Relaxed surfaces of LiSiCdO4H (P21)

Miller indices refer to the conventional cell with roughly a = 4.6 Å, b = 4.6 Å, c = 8.5 Å, beta = 81.0°. A slab's termination, or an adsorbate's site, needn't be the most stable one. Unless it was free, the lattice is the bulk crystal's, which may come from another functional.

A (001) slab (4 Cd, 4 H, 4 Li, 16 O and 4 Si atoms), relaxed in r2SCAN+D4:
32
Lattice="4.6248 0 0 0 4.6794 0 0 0 30.3182" pbc="T T F"
H 1.749 1.8 7.835
O 3.471 0.796 8.15
O 1.025 2.385 8.147
Si 4.519 1.542 9.101
Cd 2.307 3.965 9.074
O 0.834 0.602 10.054
O 3.733 2.607 10.052
Li 2.275 1.611 11.021
Li 4.596 3.936 11.085
O 3.193 0.225 12.047
O 1.375 2.986 12.048
Si 2.247 3.978 13.004
Cd 4.614 1.587 13.051
O 1.321 0.185 13.978
O 3.21 3.01 13.952
H 3.434 3.289 14.927
H 1.122 0.362 15.392
O 3.634 3.465 16.34
O 0.898 0.641 16.366
Cd 2.302 2.064 17.267
Si 4.56 4.352 17.315
O 3.688 0.665 18.27
O 0.88 3.426 18.271
Li 2.284 4.394 19.233
Li 4.588 2.04 19.298
O 1.421 1.043 20.267
O 3.146 3.048 20.264
Si 2.207 2.109 21.217
Cd 4.619 4.366 21.244
O 3.337 1.266 22.172
O 1.159 2.854 22.169
H 4.061 1.851 22.483
